Relaxed surfaces of Te3Be4Sb2 (P-4m2)

Miller indices refer to the conventional cell with roughly a = 8.0 Å, c = 13.4 Å. A slab's termination, or an adsorbate's site, needn't be the most stable one. Unless it was free, the lattice is the bulk crystal's, which may come from another functional.

A (100) slab (32 Be, 16 Sb and 24 Te atoms), relaxed in r2SCAN with the first 34 atoms held:
72
Lattice="8.0729 0 0 0 13.6258 0 0 0 28.4687" pbc="T T F"
Be 4.036 9.303 11.142
Be 0 9.493 11.106
Sb 1.435 5.471 11.181
Sb 6.637 5.471 11.181
Te 2.079 0 11.299
Te 5.993 0 11.299
Be 0 1.284 11.283
Be 4.036 1.516 11.279
Te 0 2.739 13.256
Te 4.036 3.022 13.256
Be 1.923 4.323 13.256
Be 6.15 4.323 13.256
Te 4.036 10.604 13.256
Te 0 10.728 13.256
Be 2.06 12.11 13.256
Be 6.013 12.11 13.256
Te 2.079 0 15.213
Te 5.993 0 15.213
Be 0 1.284 15.229
Be 4.036 1.516 15.233
Sb 1.435 5.471 15.331
Sb 6.637 5.471 15.331
Be 4.036 9.303 15.369
Be 0 9.493 15.405
Sb 1.961 8.155 15.857
Sb 6.112 8.155 15.857
Te 0 2.569 17.292
Te 4.036 2.898 17.292
Be 1.887 4.133 17.292
Be 6.186 4.133 17.292
Te 4.036 10.887 17.292
Te 0 11.056 17.292
Be 2.063 12.341 17.292
Be 6.009 12.341 17.292
Sb 1.453 5.339 6.974
Sb 6.619 5.339 6.974
Te 2.079 13.592 7.03
Te 5.994 13.592 7.03
Be 0 0.934 7.643
Be 4.036 1.152 7.714
Sb 1.947 7.939 7.791
Sb 6.126 7.939 7.791
Be 4.036 8.968 7.868
Be 0 9.222 7.871
Be 1.863 4.204 9.114
Be 6.21 4.204 9.114
Te 4.036 10.917 9.241
Be 2.067 12.386 9.165
Be 6.006 12.386 9.165
Te 0 2.62 9.266
Te 4.036 2.967 9.255
Te 0 11.104 9.259
Sb 1.96 8.147 10.695
Sb 6.112 8.147 10.695
Sb 1.97 8.163 18.716
Sb 6.103 8.163 18.716
Be 4.036 9.314 19.225
Be 0 9.493 19.176
Sb 1.423 5.495 19.291
Sb 6.65 5.495 19.291
Te 2.066 0.016 19.366
Te 6.007 0.016 19.366
Be 0 1.321 19.413
Be 4.036 1.502 19.379
Be 2.039 11.7 20.775
Be 6.033 11.7 20.775
Be 1.961 3.902 20.989
Be 6.112 3.902 20.989
Te 4.036 2.86 21.447
Te 4.036 10.523 21.356
Te 0 10.61 21.366
Te 0 2.639 21.504

A (112) slab (48 Be, 24 Sb and 36 Te atoms), relaxed in r2SCAN:
108
Lattice="11.4167 0 0 0 17.7765 0 0 0 28.5183" pbc="T T F"
Sb 6.4 2.355 6.915
Te 5.899 15.948 6.885
Be 5.349 0.343 7.637
Te 5.827 12.126 7.627
Te 5.718 8.146 7.885
Be 4.767 14.181 7.914
Be 4.724 10.206 8.388
Sb 8.262 0.87 8.604
Be 4.467 6.336 8.642
Sb 5.259 4.093 8.804
Be 7.124 16.446 9.026
Sb 3.438 0.327 9.134
Te 2.8 14.331 9.314
Te 8.558 14.495 9.482
Be 7.197 12.455 9.718
Te 8.497 10.374 9.751
Te 2.844 10.392 9.895
Be 7.114 8.383 9.992
Be 1.958 16.489 9.96
Te 8.467 6.348 10.136
Be 1.669 12.407 10.07
Te 2.679 6.476 10.254
Sb 3.22 2.809 10.357
Be 6.923 4.524 10.574
Be 1.591 8.522 10.624
Be 1.519 4.429 10.736
Sb 5.391 16.72 10.795
Sb 7.945 2.337 10.959
Be 9.926 14.506 11.44
Te 11.273 12.429 11.521
Be 4.201 14.704 11.519
Sb 0.285 16.187 11.596
Be 9.762 10.483 11.744
Te 5.645 12.724 11.787
Te 5.605 8.644 12.015
Be 4.277 10.696 12.047
Te 11.229 8.545 12.135
Be 9.761 6.497 12.15
Te 11.219 4.461 12.36
Be 4.159 6.729 12.367
Sb 5.955 1.02 12.575
Be 9.714 2.47 12.597
Be 4.233 2.733 12.587
Te 5.556 4.781 12.591
Sb 2.347 14.856 13.12
Sb 10.926 0.484 13.289
Be 1.223 12.749 13.561
Sb 8.914 14.403 13.662
Te 8.441 10.713 13.82
Be 7.083 12.797 13.803
Be 7.025 8.704 13.987
Te 2.719 10.827 13.961
Be 1.253 8.84 14.147
Te 2.613 6.778 14.259
Te 8.498 6.778 14.259
Be 1.253 4.717 14.371
Be 7.025 4.853 14.531
Te 2.719 2.729 14.558
Be 7.083 0.759 14.715
Te 8.441 2.843 14.698
Sb 8.914 16.93 14.856
Be 1.223 0.807 14.957
Sb 10.926 13.072 15.229
Sb 2.347 16.477 15.398
Te 5.556 8.775 15.927
Be 4.233 10.823 15.931
Be 9.714 11.086 15.921
Sb 5.955 12.536 15.943
Be 4.159 6.828 16.151
Te 11.219 9.096 16.158
Te 11.229 5.011 16.383
Be 9.761 7.059 16.368
Be 4.277 2.861 16.471
Te 5.605 4.913 16.503
Te 5.645 0.832 16.732
Be 9.762 3.074 16.774
Sb 0.285 15.145 16.923
Te 11.273 1.127 16.997
Be 4.201 16.629 17
Be 9.926 16.827 17.078
Sb 7.945 11.22 17.559
Sb 5.391 14.612 17.723
Be 1.519 9.127 17.783
Be 1.591 5.034 17.894
Be 6.923 9.032 17.945
Sb 3.22 10.747 18.161
Te 2.679 7.08 18.265
Be 1.669 1.149 18.449
Te 8.467 7.208 18.382
Be 7.114 5.173 18.527
Te 2.844 3.164 18.623
Be 1.958 14.844 18.558
Be 7.197 1.101 18.8
Te 8.497 3.182 18.767
Te 8.558 16.838 19.036
Te 2.8 17.002 19.205
Sb 3.438 13.229 19.384
Be 7.124 14.887 19.492
Sb 5.259 9.464 19.714
Be 4.467 7.221 19.877
Sb 8.262 12.687 19.914
Be 4.724 3.35 20.13
Te 5.718 5.411 20.633
Be 4.767 17.152 20.605
Te 5.827 1.431 20.892
Be 5.349 13.213 20.881
Sb 6.4 11.201 21.603
Te 5.899 15.385 21.633

A (001) slab (16 Be, 8 Sb and 12 Te atoms), relaxed in r2SCAN with the first 12 atoms held:
36
Lattice="8.0729 0 0 0 8.0729 0 0 0 27.9058" pbc="T T F"
Te 2.079 2.079 12.611
Te 5.993 2.079 12.611
Te 2.079 5.993 12.611
Te 5.993 5.993 12.611
Be 2.063 0 13.895
Be 6.009 0 13.895
Be 2.06 4.036 14.127
Be 6.013 4.036 14.127
Te 0 0 15.18
Te 4.036 0 15.35
Te 0 4.036 15.509
Te 4.036 4.036 15.633
Sb 1.448 1.947 6.777
Sb 6.625 1.947 6.777
Be 1.914 0.588 8.639
Be 6.159 0.588 8.639
Be 1.915 3.392 8.571
Be 6.158 3.392 8.571
Te 4.036 4.012 9.622
Te 4.036 0.018 9.725
Te 0 4.086 9.854
Te 0 8.034 9.965
Be 4.036 2.063 11.149
Be 4.036 6.008 11.114
Be 0 2.066 11.292
Be 0 6.015 11.329
Be 0 1.871 16.747
Be 0 6.202 16.747
Be 4.036 1.883 16.954
Be 4.036 6.189 16.954
Sb 1.944 1.422 18.081
Sb 6.129 1.422 18.081
Sb 1.944 6.648 18.08
Sb 6.129 6.648 18.08
Sb 1.452 8.07 20.481
Sb 6.621 8.07 20.481

A (113) slab (48 Be, 24 Sb and 36 Te atoms), relaxed in r2SCAN with the first 39 atoms held:
108
Lattice="11.4167 0 0 5.7084 21.8845 0 0 0 24.7524" pbc="T T F"
Be 12.911 14.473 10.495
Sb 11.789 20.615 10.504
Sb 14.723 16.066 10.694
Be 9.922 0.156 10.837
Be 4.374 0.399 10.886
Te 11.417 2.135 10.925
Sb 5.337 19.908 11.067
Be 10.019 4.167 11.233
Te 5.708 2.417 11.279
Be 4.249 4.359 11.376
Te 5.708 6.318 11.459
Te 11.417 6.183 11.567
Be 9.958 8.142 11.649
Te 11.417 10.084 11.746
Be 4.31 8.334 11.792
Sb 5.337 14.478 11.958
Te 5.708 10.365 12.1
Be 10.083 12.101 12.139
Be 4.214 12.345 12.188
Sb 14.723 18.319 12.331
Sb 11.789 13.77 12.521
Be 12.911 19.912 12.531
Sb 8.11 17.737 12.794
Be 7.043 19.905 12.779
Te 8.563 21.864 12.799
Te 8.563 0.078 12.924
Be 1.398 1.979 12.974
Be 7.167 2.075 13.193
Te 2.768 4.017 13.29
Te 8.649 4.017 13.29
Be 7.167 5.958 13.386
Be 12.815 6.054 13.605
Te 8.563 7.955 13.656
Te 2.854 8.055 13.78
Be 12.751 10.013 13.801
Sb 13.819 12.181 13.785
Be 7.203 10.006 14.049
Sb 6.08 16.149 14.058
Sb 9.015 11.599 14.248
Sb 5.259 2.238 7.118
Te 5.768 6.514 7.357
Te 11.558 6.927 7.434
Sb 8.592 20.16 7.472
Be 4.615 4.428 7.796
Te 11.437 10.874 7.799
Te 5.843 10.541 7.866
Te 5.882 14.444 7.922
Be 9.92 5.614 8.232
Be 4.72 8.465 8.226
Be 10.341 8.838 8.264
Sb 10.963 19.007 8.334
Te 11.501 14.85 8.531
Be 4.693 12.486 8.55
Sb 3.328 0.825 8.711
Be 10.362 12.757 8.814
Sb 6.364 18.445 8.904
Sb 8.208 0.027 9.046
Be 6.774 1.969 9.048
Be 5.007 16.349 8.996
Be 10.308 16.815 9.137
Te 8.456 4.302 9.3
Te 2.794 4.537 9.345
Be 1.731 2.417 9.372
Be 7.081 6.402 9.414
Be 12.825 6.52 9.59
Te 8.491 8.46 9.719
Te 2.886 8.466 9.751
Be 12.84 10.441 9.78
Be 7.069 10.496 10.011
Te 14.28 12.415 10.08
Be 7 14.488 10.148
Sb 8.14 16.654 10.226
Te 8.507 12.518 10.278
Be 9.915 17.603 14.469
Be 15.783 17.83 14.486
Te 11.399 19.594 14.462
Sb 11.143 15.493 14.609
Be 10 21.627 14.806
Te 5.69 19.847 14.851
Te 11.409 1.861 15.049
Be 15.595 21.782 15.003
Te 5.676 1.762 15.088
Be 4.243 3.739 15.238
Be 4.763 7.916 15.296
Be 9.964 3.882 15.36
Te 5.657 5.691 15.358
Sb 11.015 10.057 15.544
Te 11.277 6.01 15.556
Be 7.828 15.655 15.667
Be 13.209 15.453 15.889
Be 9.514 8.12 15.962
Sb 9.38 13.758 16
Be 13.197 19.514 16.045
Sb 6.049 9.614 16.24
Be 7.569 19.609 16.241
Sb 13.903 13.162 16.433
Te 14.37 17.449 16.449
Be 1.86 1.591 16.523
Be 7.499 1.677 16.613
Be 1.398 4.809 16.659
Te 8.738 17.586 16.676
Be 7.442 5.754 16.954
Te 8.769 21.487 16.955
Te 14.24 21.451 17.022
Te 8.605 3.651 17.366
Sb 11.463 12.178 17.449
Te 3.019 3.482 17.45
Sb 7.931 7.944 17.719
